Relaxed surfaces of C3Ti2V (P63/mmc)

Miller indices refer to the conventional cell with roughly a = 3.0 Å, c = 14.8 Å. A slab's termination, or an adsorbate's site, needn't be the most stable one. Unless it was free, the lattice is the bulk crystal's, which may come from another functional.

A (10-10) slab (24 C, 16 Ti and 8 V atoms), relaxed in PBEsol with the first 24 atoms held:
48
Lattice="3.0051 0 0 0 14.5236 0 0 0 27.7123" pbc="T T F"
C 1.503 2.49 11.687
C 1.503 4.772 11.687
Ti 1.503 8.5 11.687
Ti 1.503 13.285 11.687
C 0 0 12.555
V 0 3.631 12.555
C 0 7.262 12.555
V 0 10.893 12.555
Ti 1.503 1.239 13.422
Ti 1.503 6.023 13.422
C 1.503 9.752 13.422
C 1.503 12.034 13.422
C 0 2.49 14.29
C 0 4.772 14.29
Ti 0 8.5 14.29
Ti 0 13.285 14.29
C 1.503 0 15.157
V 1.503 3.631 15.157
C 1.503 7.262 15.157
V 1.503 10.893 15.157
Ti 0 1.239 16.025
Ti 0 6.023 16.025
C 0 9.752 16.025
C 0 12.034 16.025
V 0 10.893 7.732
C 1.503 9.633 8.207
C 1.503 12.153 8.207
Ti 0 8.475 9.175
Ti 0 13.31 9.175
C 1.503 0.071 9.908
C 1.503 7.191 9.908
V 1.503 10.893 9.967
C 0 9.708 10.829
C 0 12.078 10.829
Ti 0 1.199 10.886
Ti 0 6.063 10.886
Ti 1.503 8.461 16.826
Ti 1.503 13.325 16.826
C 1.503 2.446 16.883
C 1.503 4.816 16.883
V 0 3.631 17.745
C 0 7.333 17.805
C 0 14.453 17.805
Ti 1.503 1.213 18.537
Ti 1.503 6.048 18.537
C 0 2.371 19.505
C 0 4.891 19.505
V 1.503 3.631 19.98

A (10-11) slab (24 C, 16 Ti and 8 V atoms), relaxed in PBEsol with the first 20 atoms held:
48
Lattice="3.0051 0 0 1.5025 14.7549 0 0 0 26.6594" pbc="T T F"
C 1.503 10.774 11.399
V 1.503 2.197 11.624
Ti 3.005 7.143 11.629
Ti 1.503 14.444 12.056
C 1.503 5.771 12.265
Ti 3.005 11.853 12.473
Ti 3.005 4.399 12.9
V 1.503 9.345 12.905
C 1.503 0.768 13.131
C 1.503 3.014 13.533
C 1.503 12.919 13.546
C 3.005 8.069 13.558
C 3.005 10.315 13.96
V 3.005 1.738 14.186
Ti 1.503 6.684 14.191
Ti 3.005 13.985 14.618
C 3.005 5.312 14.826
Ti 1.503 11.394 15.035
Ti 1.503 3.94 15.462
V 3.005 8.886 15.467
Ti 3.005 12.84 7.534
V 1.503 10.157 8.032
C 3.005 8.851 8.351
C 1.503 13.929 8.361
C 3.005 11.31 8.832
Ti 1.503 7.57 9.14
Ti 1.503 0.191 9.529
C 3.005 6.129 9.654
Ti 1.503 12.317 9.955
V 3.005 9.817 10.312
C 3.005 1.586 10.435
Ti 1.503 4.879 10.365
C 3.005 3.172 10.74
C 3.005 13.466 10.947
C 1.503 8.499 10.981
C 3.005 0.268 15.682
C 3.005 2.6 16.095
C 3.005 12.405 16.143
C 1.503 7.79 16.295
C 1.503 9.233 16.548
V 1.503 1.287 16.738
Ti 3.005 6.176 16.713
Ti 1.503 13.518 17.088
C 1.503 4.932 17.445
Ti 3.005 3.511 17.943
C 3.005 14.494 18.249
C 1.503 2.219 18.695
V 3.005 0.889 18.939

A (10-12) slab (30 C, 20 Ti and 10 V atoms), relaxed in PBEsol:
60
Lattice="3.0051 0 0 0 15.4281 0 0 0 29.4461" pbc="T T F"
C 1.503 10.722 7.605
Ti 0 11.697 8.627
V 1.503 9.276 8.729
C 0 7.864 8.981
Ti 1.503 6.487 9.502
C 1.503 12.728 9.741
C 0 4.986 9.77
C 0 10.074 9.884
Ti 1.503 3.646 10.281
C 0 2.023 10.614
Ti 0 13.538 10.995
V 0 8.441 11.112
Ti 1.503 10.974 11.103
V 1.503 0.919 11.201
C 1.503 7.072 11.479
Ti 0 5.65 11.912
C 1.503 14.515 12.149
C 1.503 4.196 12.262
C 1.503 9.271 12.291
C 0 11.913 12.26
Ti 0 2.796 12.731
C 1.503 1.324 13.078
V 0 15.335 13.412
V 1.503 7.609 13.501
Ti 0 10.146 13.528
Ti 1.503 12.812 13.486
C 0 6.265 13.959
Ti 1.503 4.81 14.336
C 0 3.324 14.723
C 0 8.369 14.74
C 1.503 11.038 14.723
C 0 13.707 14.706
Ti 1.503 1.838 15.11
C 0 0.383 15.487
Ti 0 11.93 15.918
V 1.503 14.467 15.945
V 0 6.741 16.035
Ti 1.503 9.265 15.96
C 1.503 5.324 16.369
Ti 0 3.853 16.715
C 1.503 2.453 17.184
C 0 10.163 17.186
C 1.503 12.805 17.155
C 1.503 7.561 17.298
Ti 0 0.998 17.534
C 1.503 15.004 17.967
V 1.503 5.729 18.245
Ti 1.503 11.103 18.343
V 0 13.635 18.334
Ti 0 8.538 18.451
C 0 4.626 18.832
Ti 1.503 3.002 19.165
C 0 12.002 19.562
C 0 1.662 19.676
C 1.503 9.349 19.705
Ti 1.503 0.162 19.944
C 0 14.212 20.465
V 1.503 12.801 20.717
Ti 0 10.38 20.819
C 1.503 11.355 21.841

A (20-21) slab (48 C, 32 Ti and 16 V atoms), relaxed in PBEsol with the first 49 atoms held:
96
Lattice="3.0051 0 0 1.5025 29.1636 0 0 0 28.3084" pbc="T T F"
C 1.503 28.699 11.562
Ti 3.005 20.155 11.668
V 3.005 3.152 11.886
Ti 1.503 12.845 11.884
C 3.005 23.869 12
C 3.005 6.768 12.21
C 1.503 16.559 12.216
C 3.005 26.142 12.204
C 1.503 18.831 12.42
Ti 1.503 0.692 12.537
V 3.005 10.385 12.534
Ti 1.503 22.545 12.753
C 3.005 14.001 12.858
Ti 1.503 5.457 12.964
V 3.005 17.618 13.182
Ti 1.503 27.311 13.18
C 1.503 9.171 13.296
C 3.005 1.861 13.512
C 1.503 11.444 13.5
C 3.005 21.234 13.506
C 3.005 4.134 13.716
Ti 1.503 15.157 13.833
V 3.005 24.85 13.83
Ti 3.005 7.847 14.049
C 3.005 28.467 14.154
Ti 1.503 19.923 14.26
V 1.503 2.92 14.478
Ti 3.005 12.613 14.476
C 1.503 23.637 14.592
C 1.503 6.536 14.802
C 3.005 16.326 14.808
C 1.503 25.909 14.796
C 3.005 18.599 15.012
Ti 3.005 0.46 15.129
V 1.503 10.153 15.126
Ti 3.005 22.313 15.345
C 1.503 13.769 15.45
Ti 3.005 5.225 15.556
V 1.503 17.385 15.774
Ti 3.005 27.078 15.772
C 3.005 8.939 15.888
C 1.503 1.629 16.104
C 3.005 11.212 16.092
C 1.503 21.002 16.098
C 1.503 3.901 16.308
Ti 3.005 14.925 16.425
V 1.503 24.618 16.422
Ti 1.503 7.615 16.641
C 1.503 28.235 16.746
V 3.005 10.818 7.728
C 1.503 9.518 8.094
C 1.503 12.029 8.315
Ti 3.005 8.297 8.96
V 3.005 25.274 9.002
Ti 3.005 13.097 9.382
C 1.503 23.976 9.369
C 1.503 6.927 9.576
C 1.503 26.48 9.595
V 1.503 10.619 9.956
C 1.503 14.31 10.227
Ti 3.005 22.75 10.244
Ti 3.005 5.748 10.406
C 3.005 9.368 10.718
Ti 3.005 27.533 10.686
C 1.503 2.714 10.842
C 1.503 21.388 10.836
C 3.005 11.721 10.92
C 1.503 4.173 10.967
V 1.503 25.075 11.228
Ti 3.005 15.345 11.304
Ti 1.503 8.1 11.486
Ti 3.005 19.686 16.822
Ti 1.503 12.428 17.006
V 3.005 2.673 17.106
C 1.503 16.057 17.386
C 3.005 23.738 17.391
C 3.005 6.371 17.469
C 3.005 25.35 17.538
C 1.503 18.417 17.589
Ti 1.503 0.242 17.673
Ti 1.503 22.066 17.914
Ti 1.503 5.013 18.066
C 3.005 13.469 18.082
V 3.005 17.167 18.347
Ti 1.503 26.834 18.302
C 3.005 1.329 18.715
C 3.005 20.891 18.722
Ti 1.503 14.686 18.926
C 3.005 3.798 18.976
Ti 1.503 19.497 19.345
V 1.503 2.543 19.419
C 3.005 27.926 19.387
C 3.005 15.763 19.991
Ti 1.503 29.077 20.13
C 3.005 18.282 20.206
V 1.503 16.974 20.573

A (20-23) slab (54 C, 36 Ti and 18 V atoms), relaxed in PBEsol with the first 48 atoms held:
108
Lattice="3.0051 0 0 1.5025 30.0782 0 0 0 28.1113" pbc="T T F"
V 1.503 16.857 11.748
C 1.503 23.218 11.661
C 3.005 0.603 11.871
Ti 1.503 4.241 11.95
Ti 3.005 14.321 11.965
C 3.005 28.052 12.062
Ti 1.503 11.704 12.16
Ti 3.005 21.784 12.174
C 1.503 25.422 12.254
V 3.005 9.168 12.377
C 3.005 2.807 12.463
C 1.503 20.363 12.691
C 1.503 7.841 12.918
V 1.503 1.48 13.005
C 1.503 15.305 13.128
Ti 3.005 18.942 13.207
Ti 1.503 29.023 13.222
C 3.005 12.675 13.319
Ti 3.005 6.408 13.431
Ti 3.005 26.405 13.416
C 1.503 10.045 13.51
V 1.503 23.87 13.633
C 1.503 17.508 13.72
C 1.503 4.986 13.947
C 3.005 22.543 14.175
V 3.005 16.181 14.261
C 3.005 30.006 14.384
Ti 3.005 3.565 14.464
Ti 1.503 13.646 14.478
C 1.503 27.376 14.576
Ti 3.005 11.028 14.673
Ti 1.503 21.109 14.688
C 3.005 24.746 14.767
V 1.503 8.493 14.89
C 1.503 2.131 14.976
C 3.005 19.688 15.204
C 3.005 7.166 15.431
V 3.005 0.804 15.518
C 3.005 14.629 15.641
Ti 1.503 18.266 15.72
Ti 3.005 28.347 15.735
C 1.503 11.999 15.832
Ti 1.503 5.732 15.944
Ti 1.503 25.73 15.93
C 3.005 9.369 16.024
V 3.005 23.194 16.146
C 3.005 16.833 16.233
C 3.005 4.311 16.461
V 3.005 10.399 7.719
C 1.503 9.05 7.852
Ti 3.005 7.701 8.488
C 1.503 11.486 8.501
Ti 3.005 27.782 8.567
C 1.503 6.236 8.849
V 1.503 25.066 8.845
C 3.005 23.756 9.055
Ti 3.005 4.921 9.436
C 1.503 28.75 9.447
C 1.503 1.793 9.536
C 1.503 3.244 9.71
Ti 3.005 12.366 9.737
Ti 1.503 22.422 9.745
C 3.005 26.156 9.732
V 1.503 9.817 9.88
C 3.005 20.97 10.119
C 3.005 8.452 10.409
V 3.005 2.19 10.604
C 3.005 16.598 10.653
Ti 1.503 19.662 10.737
Ti 3.005 29.802 10.669
C 1.503 13.4 10.771
Ti 1.503 7.065 10.938
C 3.005 10.749 11.017
C 3.005 18.021 10.997
Ti 1.503 27.082 10.956
V 3.005 24.552 11.091
C 3.005 5.607 11.375
V 1.503 15.505 16.803
Ti 1.503 2.867 16.949
Ti 3.005 12.972 16.941
C 1.503 22.149 16.944
C 1.503 29.312 16.887
C 3.005 26.597 17.122
Ti 1.503 10.251 17.226
Ti 3.005 20.42 17.17
V 3.005 7.772 17.289
C 1.503 23.7 17.38
C 3.005 1.459 17.494
C 1.503 19.118 17.769
V 1.503 0.088 18.059
Ti 3.005 17.644 18.149
C 1.503 6.695 18.166
C 1.503 13.903 18.163
Ti 1.503 27.656 18.206
Ti 3.005 5.004 18.421
C 1.503 8.142 18.362
C 3.005 11.305 18.449
Ti 3.005 25.005 18.407
C 1.503 16.316 18.838
C 1.503 3.692 19.023
V 3.005 15 19.045
Ti 1.503 12.277 19.328
Ti 3.005 2.226 19.407
C 3.005 28.56 19.408
C 1.503 25.915 19.659
C 1.503 0.882 20.089
V 1.503 29.635 20.307
Ti 3.005 26.93 20.577

A (10-14) slab (60 C, 40 Ti and 20 V atoms), relaxed in PBEsol:
120
Lattice="6.0101 0 0 0 17.869 0 0 0 26.0142" pbc="T T F"
Ti 5.96 9.585 7.528
C 1.5 14.654 7.857
C 0.022 7.645 8.131
Ti 1.494 12.534 8.265
C 1.505 15.968 8.523
C 1.435 10.318 8.616
C 1.501 1.286 8.687
C 4.509 1.28 8.689
C 1.513 4.298 8.682
C 4.498 4.299 8.687
C 4.551 10.104 8.684
C 4.503 16.07 8.736
Ti 0.001 2.839 8.849
Ti 3.004 2.788 8.836
Ti 3.017 17.699 8.807
Ti 5.998 17.71 8.802
V 0.01 5.823 8.896
V 3.002 5.559 8.964
V 3.08 14.759 8.983
V 5.934 14.76 8.984
C 3.076 12.789 9.414
Ti 1.459 8.311 9.549
C 5.944 12.821 9.453
Ti 4.56 8.276 9.577
Ti 3.02 10.804 10.087
C 4.521 6.235 10.168
C 1.497 6.264 10.171
Ti 5.984 10.836 10.154
C 3.001 8.774 10.844
C 0.004 17.692 10.846
C 3 17.69 10.848
Ti 1.5 1.346 10.914
Ti 4.512 1.351 10.914
C 3.006 2.831 10.909
C 0.002 2.864 10.914
V 1.544 4.302 10.879
V 4.472 4.295 10.886
C 0.01 8.769 10.893
V 1.504 13.239 10.947
V 4.5 13.21 10.871
C 0.017 14.688 10.93
C 2.986 14.684 10.924
Ti 1.502 16.195 10.93
Ti 4.508 16.209 10.962
Ti 0.004 6.732 11.635
Ti 3.003 6.763 11.601
C 1.502 11.294 11.585
C 4.505 11.293 11.584
C 0.002 4.7 12.271
C 3.005 4.714 12.279
Ti 1.503 9.316 12.318
Ti 4.508 9.314 12.326
C 4.507 1.337 13.007
C 1.506 1.36 13.029
V 3.012 2.782 13.021
V 6.005 2.778 13.015
C 1.505 7.257 13.007
C 4.505 7.256 13.007
V 0.005 11.735 12.999
V 2.998 11.73 12.993
C 1.503 13.176 13.007
C 4.505 13.152 12.985
Ti 3.007 14.654 13.009
Ti 6.008 14.655 13.008
C 1.502 16.188 12.996
C 4.508 16.193 13.018
Ti 0.002 17.726 13.006
Ti 3.004 17.727 13.005
Ti 1.502 5.199 13.688
Ti 4.508 5.197 13.696
C 3.005 9.798 13.735
C 6.008 9.812 13.744
C 1.506 3.219 14.43
C 4.508 3.219 14.429
Ti 3.008 7.75 14.413
Ti 6.006 7.781 14.379
V 1.51 1.303 15.143
V 4.506 1.274 15.067
C 6.001 5.744 15.121
V 1.538 10.218 15.128
V 4.466 10.21 15.135
C 6.008 11.649 15.101
C 3.004 11.682 15.105
Ti 1.499 13.162 15.1
Ti 4.51 13.166 15.1
Ti 1.502 16.172 15.052
Ti 4.508 16.186 15.084
C 3.024 17.698 15.09
C 5.994 17.694 15.084
C 3.009 5.739 15.17
C 3.01 14.691 15.166
C 6.006 14.689 15.168
C 4.513 8.249 15.843
C 1.489 8.278 15.846
Ti 0.026 3.677 15.861
Ti 2.99 3.709 15.927
Ti 1.45 6.236 16.437
Ti 4.551 6.202 16.466
C 0.066 1.691 16.561
C 2.934 1.723 16.6
V 0.076 17.622 17.03
V 2.93 17.623 17.031
V 6 8.69 17.118
V 3.008 8.954 17.051
Ti 3.006 11.725 17.178
Ti 6.009 11.674 17.166
Ti 0.012 14.671 17.212
Ti 2.993 14.683 17.208
C 1.459 4.409 17.331
C 1.512 10.214 17.327
C 4.497 10.215 17.332
C 1.501 13.233 17.325
C 4.509 13.226 17.327
C 1.507 16.311 17.279
C 4.576 4.195 17.398
C 4.505 16.414 17.491
Ti 4.516 1.979 17.749
C 5.988 6.867 17.883
C 4.51 17.728 18.157
Ti 0.05 4.928 18.487

A (10-13) slab (60 C, 40 Ti and 20 V atoms), relaxed in PBEsol:
120
Lattice="6.0101 0 0 1.5025 16.4891 0 0 0 26.1612" pbc="T T F"
C 6.011 0.041 7.496
C 1.503 10.494 8.011
C 4.508 10.505 8.021
C 1.493 3.047 8.127
C 4.517 3.045 8.125
V 2.993 11.837 8.132
V 6.024 11.839 8.13
C 1.503 7.527 8.395
C 4.507 7.528 8.394
Ti 3.006 9.044 8.354
Ti 6.01 9.045 8.356
Ti 4.508 14.584 8.439
Ti 1.503 14.765 8.37
C 1.502 4.417 8.598
C 4.507 4.416 8.594
Ti 1.392 0.876 8.697
Ti 4.618 0.874 8.696
Ti 3.006 6.11 8.682
Ti 6.01 6.115 8.678
C 1.503 12.728 9.163
C 4.508 12.729 9.203
V 3.006 3.193 9.273
V 6.009 3.251 9.292
C 3.034 15.306 9.585
C 5.982 15.307 9.586
C 3.005 1.362 10.032
C 6.01 1.359 10.082
V 1.505 10.815 10.178
V 4.506 10.821 10.174
C 3.005 9.363 10.391
C 6.012 9.365 10.393
Ti 1.502 7.879 10.591
Ti 4.509 7.88 10.591
Ti 2.998 13.354 10.614
Ti 6.018 13.351 10.613
C 3.005 6.356 10.714
C 6.01 6.356 10.714
Ti 1.506 4.894 11.045
Ti 4.504 4.894 11.046
Ti 4.508 15.984 11.008
Ti 1.502 15.985 11.056
C 3.006 3.421 11.243
C 6.009 3.423 11.252
V 1.504 1.976 11.408
V 4.505 1.978 11.407
C 3.003 11.43 11.507
C 6.013 11.428 11.507
C 1.503 14.04 11.926
C 4.507 14.04 11.94
C 1.503 0.142 12.373
C 4.507 0.142 12.375
V 3.005 9.594 12.461
V 6.012 9.595 12.465
C 1.503 8.17 12.679
C 4.508 8.17 12.681
Ti 3.005 6.689 12.859
Ti 6.01 6.686 12.863
Ti 1.5 12.101 12.866
Ti 4.511 12.103 12.864
C 1.503 5.164 13.081
C 4.508 5.164 13.081
Ti 3.005 3.642 13.298
Ti 6.01 3.639 13.302
Ti 3.008 14.716 13.295
Ti 6.007 14.714 13.297
C 1.502 2.158 13.482
C 4.507 2.157 13.481
V 3.004 0.733 13.696
V 6.011 0.734 13.7
C 1.502 10.186 13.788
C 4.508 10.186 13.786
C 3.005 12.777 14.235
C 6.01 12.777 14.222
C 1.505 15.387 14.654
C 4.505 15.389 14.654
V 1.501 8.352 14.753
V 4.51 8.35 14.754
C 3.006 6.905 14.909
C 6.01 6.907 14.918
Ti 1.499 5.434 15.116
Ti 4.511 5.434 15.116
Ti 3.006 10.832 15.105
Ti 6.01 10.833 15.153
C 3.005 3.971 15.447
C 6.01 3.972 15.447
Ti 1.51 13.464 15.547
Ti 4.5 13.466 15.548
Ti 1.503 2.449 15.57
Ti 4.506 2.448 15.57
C 3.003 0.963 15.768
C 6.011 0.965 15.771
V 3.003 16.002 15.983
V 6.011 15.996 15.987
C 3.006 8.969 16.079
C 6.01 8.966 16.129
C 1.473 11.511 16.576
C 4.536 11.51 16.576
V 3.006 7.077 16.869
V 6.01 7.134 16.888
C 3.005 14.089 16.998
C 6.01 14.089 16.958
Ti 3.005 4.213 17.483
Ti 6.009 4.218 17.479
Ti 1.613 9.452 17.465
Ti 4.397 9.454 17.465
C 1.503 5.911 17.564
C 4.508 5.912 17.568
Ti 6.01 12.233 17.722
Ti 3.005 1.283 17.805
Ti 6.009 1.284 17.807
C 1.502 2.801 17.766
C 4.508 2.8 17.768
Ti 3.005 12.052 17.791
C 1.512 7.28 18.035
C 4.498 7.283 18.036
V 1.515 14.98 18.03
V 4.494 14.978 18.031
C 6.009 16.312 18.14
C 3.005 16.323 18.151
C 3.005 10.287 18.665
